Relaxed structures from a DFT study of O on C's site in B4C (Cm)

They can include metastable forms and reference structures, such as a clean host or a free molecule. Learned potentials proposed many of the starting structures, and made any amorphous part.

A periodic cell (B252C62O), relaxed in r2SCAN:
315
Lattice="1.4589 0 13.2618 -10.6971 -8.391 -4.4211 10.6971 -8.391 4.4211" pbc="T T T"
B -8.338 -9.334 -3.143
B -8.297 -7.526 -3.048
B -5.473 -9.716 -2.076
B -5.422 -7.012 -2.089
B -8.908 -8.527 -1.693
B -4.533 -11.163 -1.614
B -4.496 -5.584 -1.625
B -6.323 -11.207 -1.519
B -6.269 -5.525 -1.503
C -5.515 -8.353 -1.2
B -2.231 -11.177 -0.84
B -2.219 -5.588 -0.84
O -7.978 -8.968 -0.636
B -6.893 -8.041 -0.507
C -3.571 -11.176 -0.332
C -3.554 -5.581 -0.327
C -2.637 -13.98 -0.024
B -0.003 -11.192 0.001
B -4.468 -8.361 0.007
C -2.684 -8.384 -0.037
C -2.642 -2.791 -0.027
B 0.891 -15.364 0.543
B 0.878 -12.627 0.529
B -3.503 -12.54 0.528
B -7.911 -9.921 0.454
B -3.535 -9.804 0.517
B 0.869 -9.754 0.523
B -3.504 -6.955 0.524
B 0.872 -7.041 0.517
B -7.602 -6.873 0.46
B -3.505 -4.222 0.531
B 0.869 -4.174 0.513
B 0.844 -1.459 0.486
B -1.985 -14.884 1.348
B -1.99 -13.082 1.344
B 2.386 -12.077 1.347
B -6.381 -10.293 1.318
B 2.38 -10.28 1.345
B -2.009 -9.292 1.336
B -1.995 -7.5 1.337
B 2.38 -6.505 1.337
B 2.379 -4.709 1.336
B -1.992 -3.695 1.343
B -1.997 -1.895 1.336
B -0.561 -15.883 1.44
B -0.566 -12.101 1.435
B -0.579 -10.283 1.43
B -4.962 -9.282 1.44
B -0.573 -6.517 1.422
B -6.264 -6.379 1.408
B -0.577 -4.7 1.425
B -0.584 -0.922 1.414
B -4.916 -7.443 1.47
B -7.818 -9.758 2.228
B -7.732 -6.985 2.237
B 0.9 -1.486 2.22
B 0.97 -15.39 2.305
B -3.425 -12.559 2.276
B 0.955 -12.615 2.275
B 5.341 -12.54 2.265
B -3.441 -9.807 2.272
B 0.94 -9.766 2.273
B 5.329 -9.803 2.273
B -3.406 -6.964 2.278
B 0.943 -7.03 2.266
B 5.327 -6.961 2.272
B -3.424 -4.207 2.279
B 0.935 -4.202 2.259
B 5.319 -4.213 2.275
B -2.543 -13.982 2.792
B 1.822 -11.181 2.794
B -2.552 -8.393 2.79
B 6.203 -8.382 2.79
B 1.817 -5.613 2.784
B -2.548 -2.789 2.791
B 0.025 -11.191 2.907
B -4.345 -8.382 2.913
B 4.405 -8.384 2.905
B 0.017 -5.612 2.898
C -7.654 -8.375 3.05
C 1.113 -13.995 3.103
C -3.299 -11.184 3.1
C 5.46 -11.172 3.101
C 1.075 -8.396 3.101
C -3.296 -5.587 3.1
C 5.457 -5.589 3.102
C 1.054 -2.838 3.08
B -8.994 -8.371 3.547
B -0.232 -13.978 3.585
B -4.644 -11.182 3.566
B 4.114 -11.162 3.568
B -0.268 -8.395 3.577
B 8.487 -8.383 3.567
B -4.636 -5.586 3.584
B 4.111 -5.61 3.566
B -0.285 -2.826 3.567
C -1.581 -13.983 4.073
C -5.987 -11.183 4.065
C 2.778 -11.156 4.08
C -1.606 -8.395 4.083
C 7.152 -8.381 4.081
C -5.97 -5.575 4.104
C 2.771 -5.624 4.072
C -1.612 -2.801 4.09
B 2.016 -13.961 4.404
C 3.759 -13.833 4.427
B -2.428 -11.189 4.422
C -0.694 -11.188 4.399
B 6.326 -11.172 4.426
B -6.802 -8.389 4.4
C -5.067 -8.385 4.4
B 1.942 -8.391 4.425
C 3.681 -8.386 4.402
B -2.435 -5.594 4.425
C -0.703 -5.603 4.399
B 6.327 -5.59 4.422
B 1.899 -2.905 4.414
C 3.67 -2.884 4.393
B -1.55 -12.625 4.947
B -5.931 -9.824 4.936
B -1.555 -9.754 4.948
B 2.822 -9.813 4.949
B 7.2 -9.739 4.945
B -1.565 -7.037 4.947
B 2.818 -6.965 4.947
B 7.202 -7.024 4.947
B -5.933 -6.949 4.946
B 2.841 -12.497 4.958
B 2.812 -4.288 4.951
B -1.561 -4.165 4.952
B 0.003 -15.892 5.736
B -0.042 -0.914 5.747
B 1.471 -14.921 5.791
B 1.397 -13.083 5.843
B 4.356 -12.99 5.812
B -0.04 -12.095 5.766
B -0.045 -10.29 5.769
B -7.378 -9.299 5.837
B -4.423 -9.292 5.768
B 4.33 -9.282 5.773
B -7.379 -7.481 5.84
B -4.428 -7.491 5.769
B 4.328 -7.485 5.772
B -0.058 -6.506 5.771
B -0.06 -4.715 5.775
B 4.324 -3.717 5.759
B 1.359 -1.927 5.832
B -2.998 -12.097 5.855
B 5.768 -12.047 5.876
B -3 -10.281 5.855
B 5.763 -10.254 5.861
B 1.376 -9.297 5.859
B 1.371 -7.483 5.859
B -3.008 -6.504 5.857
B 5.757 -6.501 5.857
B -3.005 -4.686 5.861
B 5.755 -4.689 5.859
B 1.363 -3.748 5.863
B -1.482 -12.61 6.696
B 2.896 -12.529 6.71
B -5.863 -9.813 6.688
B -1.486 -9.766 6.698
B 2.891 -9.803 6.701
B 7.279 -9.751 6.696
B -5.865 -6.967 6.694
B -1.498 -7.025 6.699
B 2.888 -6.966 6.699
B 7.275 -7.012 6.697
B -1.489 -4.179 6.7
B 2.889 -4.234 6.696
B 3.789 -13.937 7.234
B -0.609 -11.189 7.215
B -4.992 -8.389 7.216
B 3.765 -8.384 7.219
B -0.62 -5.606 7.218
B 3.757 -2.792 7.194
B 1.993 -13.983 7.307
B -2.408 -11.183 7.334
B 6.359 -11.168 7.335
B -6.789 -8.392 7.311
B 1.965 -8.388 7.33
B 10.715 -8.424 7.32
B -2.416 -5.604 7.333
B 6.354 -5.593 7.328
B 1.964 -2.802 7.312
C -1.343 -13.988 7.515
C -5.731 -11.185 7.517
C 3.01 -11.164 7.543
C -1.377 -8.396 7.53
C 7.406 -8.382 7.525
C -5.731 -5.591 7.524
C 3.018 -5.596 7.532
C -1.353 -2.797 7.514
B 1.67 -11.17 8.017
B -2.719 -8.393 8.02
B 6.06 -8.387 7.997
B 1.674 -5.603 8.005
C 0.329 -11.185 8.51
C -4.061 -8.385 8.521
C 4.721 -8.387 8.504
C 0.332 -5.599 8.502
B -0.481 -13.98 8.84
C 1.256 -13.985 8.809
B -4.864 -11.185 8.845
C -3.136 -11.169 8.834
C 5.628 -11.176 8.826
C -7.509 -8.411 8.803
B -0.502 -8.393 8.849
C 1.235 -8.392 8.821
B 8.276 -8.387 8.842
C 10.007 -8.411 8.809
C -3.135 -5.602 8.83
B 3.895 -5.595 8.844
C 5.628 -5.591 8.817
B -0.486 -2.796 8.835
C 1.246 -2.796 8.806
B 3.892 -11.176 8.854
B -4.87 -5.592 8.856
B 0.395 -15.417 9.359
B -3.985 -12.616 9.368
B 4.77 -12.61 9.38
B 0.392 -12.546 9.368
B 0.37 -9.828 9.375
B 9.137 -9.832 9.367
B -4.02 -9.735 9.401
B 4.766 -9.743 9.374
B -4.008 -7.032 9.4
B 0.377 -6.957 9.37
B 4.773 -7.028 9.367
B 9.17 -6.955 9.357
B -3.986 -4.154 9.365
B 0.385 -4.235 9.358
B 4.763 -4.153 9.36
B 0.395 -1.359 9.356
B 1.901 -14.881 10.182
B 1.903 -13.081 10.189
B -2.486 -12.06 10.197
B 6.276 -12.078 10.195
B 6.277 -10.277 10.194
B -2.523 -10.246 10.23
B 1.885 -9.292 10.192
B 1.889 -7.491 10.19
B -2.499 -6.509 10.216
B 6.285 -6.489 10.186
B -2.475 -4.699 10.182
B 6.274 -4.688 10.183
B 1.896 -3.7 10.174
B 1.899 -1.9 10.174
B -1.052 -14.887 10.271
B -1.057 -13.065 10.277
B 3.324 -12.088 10.282
B -5.46 -10.3 10.272
B 3.318 -10.271 10.284
B -1.076 -9.293 10.288
B 7.705 -9.29 10.278
B -1.068 -7.482 10.283
B 7.72 -7.472 10.273
B -5.437 -6.485 10.303
B 3.323 -6.506 10.275
B 3.321 -4.686 10.271
B -1.056 -3.706 10.266
B -1.053 -1.884 10.267
B 0.464 -15.403 11.109
B 0.463 -12.561 11.118
B 4.84 -12.603 11.124
B 0.445 -9.813 11.123
B 4.837 -9.758 11.123
B 9.223 -9.813 11.113
B 0.45 -6.969 11.116
B 4.844 -7.013 11.115
B 9.252 -6.965 11.103
B 0.458 -4.222 11.106
B 4.837 -4.168 11.111
B 0.465 -1.373 11.105
B 1.342 -13.987 11.637
B 5.715 -11.18 11.64
B 1.323 -8.392 11.636
B 10.12 -8.391 11.617
B 5.718 -5.588 11.632
B 1.334 -2.804 11.615
B -0.458 -13.983 11.744
B -0.479 -8.387 11.749
B 8.315 -8.383 11.742
B 3.918 -5.596 11.742
B -0.461 -2.795 11.737
B 3.916 -11.183 11.752
C 0.575 -11.19 11.949
C 4.968 -8.383 11.946
C 0.58 -5.594 11.936
B 3.626 -13.988 12.425
B 8.003 -11.187 12.417
B 3.622 -8.393 12.415
B 8.01 -5.588 12.412
B 3.621 -2.81 12.406
C 2.29 -13.998 12.938
C 6.667 -11.182 12.925
C 2.281 -8.399 12.917
C 11.065 -8.389 12.914
C 6.672 -5.585 12.92
C 2.277 -2.818 12.901
C 3.191 -11.186 13.24
C 7.58 -8.383 13.235
C 3.19 -5.604 13.231
B 5.844 -8.384 13.26
B 1.453 -5.606 13.253
B 1.456 -0.005 13.255
B 6.716 -9.821 13.786
B 6.716 -6.947 13.784
B 8.224 -9.284 14.604
B 8.224 -7.484 14.604
B 5.268 -13.057 14.699
B 5.269 -9.294 14.693
B 5.27 -7.479 14.691
B 5.259 -3.72 14.687
C 11.288 -8.387 16.352

A periodic cell (B252C62O, charge -2), relaxed in r2SCAN:
315
Lattice="1.4589 0 13.2618 -10.6971 -8.391 -4.4211 10.6971 -8.391 4.4211" pbc="T T T"
B -8.323 -7.568 -3.158
B -7.948 -9.272 -2.393
B -5.332 -9.793 -2.093
B -5.481 -7.097 -2.089
B -4.443 -11.221 -1.632
B -8.89 -8.225 -1.6
B -4.542 -5.634 -1.622
B -6.203 -11.291 -1.492
B -6.332 -5.594 -1.52
C -5.534 -8.467 -1.24
B -2.199 -11.194 -0.833
B -7.133 -8.867 -0.829
B -2.233 -5.603 -0.846
O -8.077 -7.75 -0.49
C -3.528 -11.205 -0.317
C -3.572 -5.607 -0.342
C -2.639 -13.992 -0.024
B -4.538 -8.417 -0.01
C -2.689 -8.396 -0.046
C -2.636 -2.8 -0.031
B -7.618 -9.908 0.401
B 0.856 -15.356 0.476
B -3.498 -12.562 0.534
B 0.871 -12.611 0.513
B -3.519 -9.812 0.511
B 0.874 -9.74 0.513
B -3.546 -6.988 0.502
B 0.871 -7.026 0.515
B -7.917 -6.826 0.51
B -3.505 -4.243 0.522
B 0.881 -4.14 0.522
B 0.895 -1.345 0.488
B -1.993 -14.889 1.343
B -1.99 -13.089 1.348
B 2.381 -12.074 1.333
B 2.381 -10.276 1.333
B -2.001 -9.276 1.328
B -2.013 -7.489 1.325
B -6.382 -6.464 1.336
B 2.381 -6.503 1.336
B 2.394 -4.705 1.341
B -1.988 -3.7 1.337
B -1.971 -1.9 1.344
B -0.585 -15.851 1.408
B -0.573 -12.081 1.423
B -6.285 -10.386 1.381
B -0.576 -10.261 1.417
B -4.977 -7.491 1.432
B -0.578 -6.499 1.42
B -0.562 -4.682 1.429
B -0.53 -0.923 1.413
B -4.934 -9.334 1.456
B 0.888 -15.308 2.217
B -7.735 -9.786 2.202
B -3.424 -12.572 2.279
B 0.94 -12.58 2.259
B 5.313 -12.582 2.271
B -3.415 -9.811 2.265
B 5.329 -9.826 2.269
B 0.943 -9.75 2.262
B -7.817 -6.993 2.25
B -3.446 -6.974 2.257
B 0.94 -7.015 2.264
B 5.334 -6.986 2.271
B 5.377 -4.261 2.265
B -3.423 -4.22 2.27
B 0.96 -4.17 2.266
B 0.988 -1.398 2.265
B -2.55 -13.99 2.794
B 1.819 -11.165 2.779
B -2.558 -8.385 2.778
B 6.204 -8.404 2.789
B 1.824 -5.604 2.784
B -2.538 -2.797 2.788
B 0.02 -11.168 2.893
B -4.352 -8.397 2.902
B 4.407 -8.401 2.901
B 0.028 -5.592 2.896
C -7.655 -8.399 3.039
C 1.069 -13.935 3.083
C -3.299 -11.188 3.094
C 5.457 -11.2 3.098
C 1.075 -8.384 3.098
C -3.298 -5.597 3.091
C 5.473 -5.625 3.102
C 1.12 -2.818 3.097
B -0.277 -13.992 3.532
B -8.993 -8.409 3.537
B -0.222 -2.746 3.545
B -4.644 -11.183 3.565
B 4.111 -11.181 3.562
B -0.271 -8.381 3.564
B 8.464 -8.382 3.566
B -4.643 -5.599 3.558
B 4.122 -5.607 3.558
C -1.6 -13.981 4.082
C -5.973 -11.201 4.095
C 2.773 -11.146 4.069
C -1.609 -8.383 4.072
C 7.137 -8.397 4.09
C -5.98 -5.586 4.07
C 2.785 -5.63 4.07
C -1.57 -2.787 4.064
C 3.67 -13.884 4.408
B 1.897 -13.85 4.431
B -2.436 -11.184 4.419
C -0.703 -11.173 4.391
B 6.329 -11.191 4.42
B -6.801 -8.39 4.387
C -5.067 -8.395 4.392
B 1.943 -8.387 4.422
C 3.683 -8.392 4.399
B -2.429 -5.59 4.414
C -0.694 -5.588 4.389
B 6.33 -5.612 4.429
C 3.772 -2.958 4.422
B 2.017 -2.844 4.394
B -1.555 -12.617 4.94
B -5.936 -9.83 4.942
B 2.822 -9.81 4.943
B 7.207 -9.757 4.946
B -1.567 -9.74 4.941
B -5.928 -6.956 4.93
B -1.556 -7.024 4.939
B 2.827 -6.966 4.942
B -1.546 -4.147 4.932
B 2.812 -12.477 4.957
B 7.197 -7.04 4.952
B 2.842 -4.292 4.955
B 0.007 -0.884 5.728
B -0.039 -15.855 5.754
B 4.325 -13.046 5.765
B -0.059 -12.054 5.769
B -0.06 -10.267 5.766
B -7.382 -9.296 5.826
B -4.435 -9.288 5.771
B 4.333 -9.29 5.769
B -7.377 -7.479 5.818
B -4.428 -7.49 5.771
B 4.332 -7.494 5.77
B -3 -6.5 5.849
B -0.046 -6.489 5.76
B -2.996 -4.682 5.846
B -0.039 -4.686 5.756
B 4.357 -3.781 5.805
B 1.4 -3.708 5.833
B 1.474 -1.867 5.765
B 1.353 -14.815 5.86
B 1.363 -13.005 5.873
B -3.001 -12.093 5.852
B 5.758 -12.085 5.859
B -3.011 -10.274 5.852
B 5.762 -10.277 5.855
B 1.374 -9.293 5.856
B 1.378 -7.479 5.855
B 5.763 -6.521 5.863
B 5.767 -4.728 5.875
B -1.484 -12.599 6.689
B 2.89 -12.525 6.704
B -5.874 -9.808 6.694
B -1.5 -9.752 6.694
B 2.893 -9.805 6.697
B 7.282 -9.768 6.693
B -5.871 -6.971 6.682
B -1.486 -7.013 6.69
B 2.894 -6.97 6.697
B 7.278 -7.026 6.699
B -1.481 -4.17 6.684
B 2.896 -4.247 6.703
B 3.758 -13.964 7.206
B -0.621 -11.17 7.211
B -5.009 -8.394 7.222
B 3.769 -8.389 7.215
B -0.609 -5.591 7.204
B 3.783 -2.834 7.221
B 1.966 -13.956 7.325
B -2.412 -11.181 7.325
B 6.36 -11.186 7.325
B -6.831 -8.377 7.302
B 1.97 -8.386 7.324
B 10.727 -8.357 7.317
B -2.408 -5.599 7.325
B 6.358 -5.608 7.335
B 1.995 -2.793 7.292
C -1.347 -13.976 7.509
C -5.738 -11.182 7.538
C 3.027 -11.165 7.538
C -1.379 -8.382 7.526
C 7.408 -8.397 7.524
C -5.737 -5.595 7.511
C 3.016 -5.613 7.542
C -1.345 -2.794 7.505
B 1.679 -11.179 7.997
B -2.722 -8.395 8.023
B 6.063 -8.39 7.994
B 1.673 -5.597 8.006
C 0.338 -11.181 8.493
C -4.061 -8.411 8.52
C 4.724 -8.389 8.502
C 0.331 -5.596 8.498
C -7.6 -8.369 8.733
B -0.477 -13.981 8.828
C 1.252 -13.974 8.81
C -3.119 -11.197 8.82
B 3.903 -11.177 8.846
C 5.635 -11.183 8.817
B -0.497 -8.388 8.842
C 1.241 -8.384 8.814
B 8.282 -8.389 8.841
C 10.01 -8.365 8.806
B -4.87 -5.606 8.841
C -3.139 -5.612 8.825
C 5.629 -5.598 8.826
B -0.483 -2.804 8.83
C 1.254 -2.794 8.796
B -4.856 -11.196 8.863
B 3.896 -5.599 8.853
B 0.4 -15.418 9.349
B 0.391 -1.367 9.35
B -3.964 -12.637 9.36
B 4.771 -12.621 9.362
B 0.393 -12.544 9.356
B -3.99 -9.769 9.41
B 0.39 -9.821 9.36
B 9.171 -9.819 9.354
B 4.779 -9.747 9.368
B -4.023 -7.052 9.393
B 0.372 -6.95 9.367
B 4.77 -7.032 9.372
B 9.141 -6.947 9.365
B -3.991 -4.173 9.366
B 0.393 -4.234 9.357
B 4.771 -4.161 9.38
B 1.903 -14.878 10.17
B 1.903 -13.077 10.177
B -2.448 -12.099 10.168
B 6.279 -12.087 10.182
B -2.462 -10.293 10.205
B 6.289 -10.286 10.187
B 1.898 -9.283 10.183
B 1.889 -7.483 10.185
B -2.526 -6.54 10.221
B 6.279 -6.497 10.192
B -2.49 -4.728 10.191
B 6.275 -4.695 10.196
B 1.903 -3.697 10.178
B 1.897 -1.898 10.171
B -1.048 -14.891 10.256
B -1.042 -13.08 10.256
B 3.328 -12.09 10.27
B 3.33 -10.27 10.275
B -1.05 -9.304 10.272
B 7.724 -9.304 10.271
B -1.074 -7.49 10.28
B 7.707 -7.486 10.276
B -5.481 -6.509 10.258
B 3.323 -6.504 10.28
B 3.325 -4.687 10.28
B -1.058 -3.722 10.267
B -1.055 -1.902 10.26
B -5.357 -10.353 10.363
B 0.461 -15.404 11.094
B 0.465 -12.561 11.105
B 4.841 -12.613 11.112
B 0.462 -9.809 11.108
B 4.848 -9.764 11.116
B 9.253 -9.812 11.098
B 0.447 -6.965 11.115
B 4.84 -7.017 11.12
B 9.223 -6.965 11.112
B 0.464 -4.217 11.108
B 4.837 -4.165 11.13
B 0.457 -1.377 11.095
B 1.343 -13.98 11.619
B 5.721 -11.191 11.631
B 1.327 -8.385 11.628
B 10.122 -8.387 11.614
B 5.716 -5.596 11.637
B 1.345 -2.79 11.627
B -0.456 -13.986 11.733
B 3.922 -11.185 11.741
B -0.477 -8.393 11.742
B 8.316 -8.398 11.739
B 3.919 -5.593 11.749
B -0.457 -2.798 11.733
C 0.594 -11.184 11.927
C 4.972 -8.393 11.944
C 0.576 -5.588 11.942
B 3.625 -14.005 12.436
B 8.011 -11.197 12.41
B 3.625 -8.384 12.412
B 8.01 -5.591 12.415
B 3.623 -2.731 12.469
C 2.28 -13.965 12.912
C 6.673 -11.199 12.92
C 2.283 -8.383 12.91
C 11.067 -8.392 12.909
C 6.673 -5.609 12.918
C 2.277 -2.774 12.929
C 3.194 -11.175 13.229
C 7.582 -8.401 13.233
C 3.194 -5.592 13.233
B 1.459 -11.176 13.251
B 5.847 -8.398 13.259
B 1.46 -5.585 13.257
B 6.717 -9.838 13.781
B 6.72 -6.964 13.783
B 8.225 -9.302 14.6
B 8.228 -7.5 14.599
B 5.254 -13.075 14.686
B 5.272 -9.304 14.688
B 5.272 -7.489 14.69
B 5.299 -3.744 14.706
C 11.243 -8.389 16.316
B 12.099 -8.373 17.652

A periodic cell (B252C62O, charge -1, atomic moments summing to 0.5 μB), relaxed in r2SCAN:
315
Lattice="1.4589 0 13.2618 -10.6971 -8.391 -4.4211 10.6971 -8.391 4.4211" pbc="T T T"
B -8.342 -9.332 -3.14
B -8.293 -7.524 -3.033
B -5.474 -9.705 -2.072
B -5.419 -7.017 -2.094
B -8.905 -8.532 -1.683
B -4.536 -11.159 -1.614
B -4.5 -5.588 -1.63
B -6.325 -11.202 -1.518
B -6.274 -5.529 -1.504
C -5.51 -8.343 -1.208
B -2.234 -11.175 -0.839
B -2.223 -5.594 -0.841
O -8.007 -8.987 -0.634
B -6.908 -8.039 -0.493
C -3.573 -11.177 -0.332
C -3.557 -5.585 -0.33
C -2.638 -13.98 -0.024
B -0.004 -11.192 0.002
B -4.479 -8.365 0.003
C -2.675 -8.388 -0.034
C -2.643 -2.791 -0.029
B -7.918 -9.915 0.45
B 0.894 -15.367 0.546
B 0.878 -12.627 0.53
B -3.504 -12.539 0.529
B -3.54 -9.799 0.515
B 0.869 -9.755 0.523
B -3.511 -6.963 0.521
B 0.872 -7.04 0.515
B -7.604 -6.888 0.455
B -3.507 -4.225 0.528
B 0.867 -4.174 0.512
B 0.842 -1.457 0.487
B -1.984 -14.883 1.349
B -1.99 -13.082 1.344
B 2.387 -12.079 1.347
B -6.385 -10.285 1.315
B 2.381 -10.281 1.344
B -2.006 -9.292 1.337
B -1.994 -7.503 1.337
B 2.38 -6.504 1.336
B 2.378 -4.707 1.335
B -1.993 -3.696 1.342
B -1.998 -1.895 1.334
B -0.559 -15.879 1.441
B -0.566 -12.1 1.436
B -0.578 -10.282 1.431
B -4.966 -9.283 1.439
B -0.574 -6.519 1.422
B -6.273 -6.389 1.416
B -0.578 -4.701 1.423
B -0.587 -0.922 1.41
B -4.922 -7.447 1.472
B -7.821 -9.758 2.227
B -7.739 -6.978 2.247
B 0.89 -1.486 2.219
B 0.969 -15.39 2.308
B -3.424 -12.559 2.277
B 0.955 -12.616 2.275
B 5.341 -12.541 2.264
B -3.44 -9.806 2.269
B 0.941 -9.767 2.272
B 5.329 -9.802 2.272
B -3.405 -6.967 2.275
B 0.943 -7.03 2.264
B 5.327 -6.959 2.272
B -3.424 -4.209 2.276
B 0.933 -4.202 2.258
B 5.317 -4.21 2.275
B -2.542 -13.982 2.792
B 1.823 -11.181 2.793
B -2.55 -8.395 2.788
B 6.203 -8.381 2.789
B 1.817 -5.612 2.782
B -2.55 -2.791 2.789
B 0.026 -11.191 2.907
B -4.349 -8.383 2.909
B 4.404 -8.383 2.904
B 0.016 -5.613 2.896
C 1.111 -13.992 3.104
C -3.297 -11.184 3.1
C 5.46 -11.169 3.099
C -7.657 -8.375 3.053
C 1.075 -8.395 3.099
C -3.297 -5.588 3.098
C 5.456 -5.587 3.102
C 1.05 -2.84 3.08
B -8.999 -8.366 3.538
B -0.231 -13.989 3.589
B -4.644 -11.177 3.561
B 4.116 -11.176 3.573
B -0.272 -8.398 3.567
B 8.486 -8.383 3.568
B -4.641 -5.589 3.571
B 4.111 -5.603 3.57
B -0.288 -2.823 3.565
C -1.582 -13.984 4.076
C -5.986 -11.181 4.063
C 2.778 -11.156 4.081
C -1.606 -8.396 4.083
C 7.151 -8.381 4.08
C -5.969 -5.574 4.104
C 2.769 -5.623 4.072
C -1.615 -2.801 4.089
B 2.012 -13.957 4.409
C 3.747 -13.837 4.421
B -2.429 -11.189 4.422
C -0.693 -11.188 4.4
B 6.325 -11.172 4.423
B -6.805 -8.388 4.399
C -5.069 -8.384 4.398
B 1.94 -8.391 4.424
C 3.68 -8.386 4.401
B -2.438 -5.594 4.424
C -0.705 -5.604 4.397
B 6.326 -5.588 4.423
B 1.892 -2.909 4.42
C 3.666 -2.881 4.393
B -1.55 -12.625 4.947
B -5.932 -9.822 4.936
B -1.556 -9.754 4.948
B 2.822 -9.813 4.947
B 7.199 -9.74 4.944
B -1.567 -7.038 4.947
B 2.817 -6.964 4.945
B 7.202 -7.024 4.946
B -5.935 -6.948 4.944
B 2.836 -12.498 4.961
B 2.81 -4.287 4.952
B -1.561 -4.165 4.95
B 0.005 -15.893 5.736
B -0.044 -0.915 5.748
B 1.474 -14.927 5.785
B 1.397 -13.079 5.839
B 4.357 -12.998 5.805
B -0.039 -12.094 5.766
B -0.046 -10.29 5.769
B -7.379 -9.297 5.837
B -4.425 -9.291 5.769
B 4.329 -9.282 5.772
B -7.38 -7.48 5.84
B -4.429 -7.491 5.769
B 4.328 -7.484 5.77
B -0.06 -6.507 5.771
B -0.06 -4.716 5.774
B 4.322 -3.716 5.76
B 1.357 -1.929 5.831
B -2.998 -12.097 5.855
B 5.764 -12.051 5.872
B -3.001 -10.281 5.856
B 5.762 -10.256 5.858
B 1.375 -9.297 5.859
B 1.37 -7.483 5.858
B -3.01 -6.503 5.857
B 5.757 -6.5 5.856
B -3.006 -4.684 5.859
B 5.753 -4.689 5.859
B 1.363 -3.753 5.865
B -1.482 -12.608 6.697
B 2.89 -12.529 6.709
B -5.865 -9.811 6.688
B -1.487 -9.765 6.698
B 2.891 -9.803 6.7
B 7.277 -9.753 6.695
B -5.866 -6.965 6.693
B -1.5 -7.024 6.699
B 2.888 -6.966 6.698
B 7.275 -7.012 6.697
B -1.489 -4.178 6.698
B 2.885 -4.234 6.697
B 3.786 -13.935 7.234
B -0.61 -11.188 7.215
B -4.995 -8.388 7.217
B 3.765 -8.383 7.217
B -0.622 -5.606 7.216
B 3.757 -2.791 7.191
B 1.998 -13.985 7.314
B -2.409 -11.181 7.334
B 6.357 -11.17 7.333
B -6.793 -8.39 7.312
B 1.965 -8.387 7.329
B 10.716 -8.426 7.32
B -2.415 -5.599 7.332
B 6.354 -5.592 7.327
B 1.966 -2.798 7.313
C -1.342 -13.987 7.515
C -5.732 -11.184 7.518
C 3.011 -11.16 7.543
C -1.38 -8.395 7.531
C 7.405 -8.383 7.525
C -5.731 -5.589 7.523
C 3.019 -5.598 7.532
C -1.353 -2.798 7.514
B 1.669 -11.177 8.011
B -2.721 -8.391 8.024
B 6.059 -8.387 7.995
B 1.673 -5.598 7.998
C 0.329 -11.185 8.509
C -4.063 -8.385 8.52
C 4.72 -8.386 8.503
C 0.333 -5.598 8.499
B -0.479 -13.977 8.84
C 1.257 -13.983 8.81
B -4.865 -11.183 8.846
C -3.138 -11.168 8.833
C 5.627 -11.176 8.825
C -7.512 -8.409 8.802
B -0.501 -8.392 8.848
C 1.236 -8.392 8.82
B 8.275 -8.388 8.843
C 10.006 -8.411 8.81
C -3.131 -5.594 8.826
B 3.896 -5.594 8.844
C 5.628 -5.591 8.817
B -0.484 -2.795 8.833
C 1.247 -2.794 8.806
B 3.891 -11.175 8.852
B -4.866 -5.59 8.855
B 0.394 -15.415 9.359
B -3.985 -12.614 9.369
B 4.77 -12.61 9.379
B 0.391 -12.545 9.37
B 0.369 -9.828 9.374
B 9.135 -9.832 9.368
B -4.021 -9.734 9.402
B 4.766 -9.742 9.373
B -4.009 -7.032 9.403
B 0.378 -6.956 9.368
B 4.773 -7.027 9.367
B 9.169 -6.957 9.358
B -3.983 -4.152 9.362
B 0.385 -4.234 9.356
B 4.763 -4.151 9.358
B 0.394 -1.357 9.354
B 1.9 -14.88 10.182
B 1.903 -13.08 10.189
B -2.487 -12.059 10.198
B 6.275 -12.077 10.194
B 6.276 -10.276 10.194
B -2.525 -10.244 10.231
B 1.885 -9.291 10.191
B 1.89 -7.491 10.189
B -2.498 -6.503 10.204
B 6.284 -6.488 10.187
B -2.475 -4.694 10.178
B 6.274 -4.687 10.182
B 1.895 -3.699 10.173
B 1.899 -1.898 10.174
B -1.052 -14.885 10.27
B -1.058 -13.062 10.278
B 3.323 -12.087 10.281
B -5.462 -10.296 10.273
B 3.318 -10.27 10.282
B -1.077 -9.291 10.288
B 7.703 -9.29 10.279
B -1.068 -7.479 10.279
B 7.719 -7.472 10.273
B -5.436 -6.485 10.304
B 3.323 -6.505 10.274
B 3.321 -4.685 10.27
B -1.056 -3.704 10.265
B -1.052 -1.883 10.265
B 0.464 -15.402 11.109
B 0.463 -12.559 11.119
B 4.839 -12.602 11.123
B 0.446 -9.811 11.121
B 4.837 -9.757 11.122
B 9.221 -9.814 11.114
B 0.45 -6.969 11.114
B 4.844 -7.012 11.114
B 9.251 -6.965 11.103
B 0.457 -4.221 11.104
B 4.837 -4.166 11.111
B 0.464 -1.372 11.104
B 1.342 -13.986 11.638
B 5.714 -11.179 11.639
B 1.324 -8.391 11.634
B 10.117 -8.392 11.617
B 5.717 -5.587 11.631
B 1.333 -2.803 11.614
B -0.459 -13.981 11.744
B 8.314 -8.383 11.742
B 3.917 -5.595 11.741
B -0.461 -2.794 11.735
B 3.915 -11.182 11.751
B -0.478 -8.387 11.75
C 0.573 -11.188 11.949
C 4.968 -8.381 11.945
C 0.578 -5.594 11.934
B 3.628 -13.99 12.43
B 8.003 -11.199 12.421
B 3.622 -8.393 12.414
B 8.011 -5.586 12.413
B 3.621 -2.804 12.411
C 2.291 -13.998 12.939
C 6.664 -11.179 12.924
C 2.281 -8.399 12.915
C 11.063 -8.386 12.913
C 6.672 -5.583 12.92
C 2.275 -2.817 12.901
C 3.19 -11.186 13.239
C 7.58 -8.381 13.234
C 3.19 -5.604 13.23
B 5.844 -8.383 13.26
B 1.452 -5.606 13.252
B 1.452 -0.004 13.256
B 6.715 -9.821 13.784
B 6.716 -6.945 13.783
B 8.223 -9.282 14.602
B 8.223 -7.482 14.604
B 5.267 -13.061 14.7
B 5.269 -9.292 14.692
B 5.27 -7.477 14.691
B 5.258 -3.716 14.688
C 11.286 -8.386 16.351
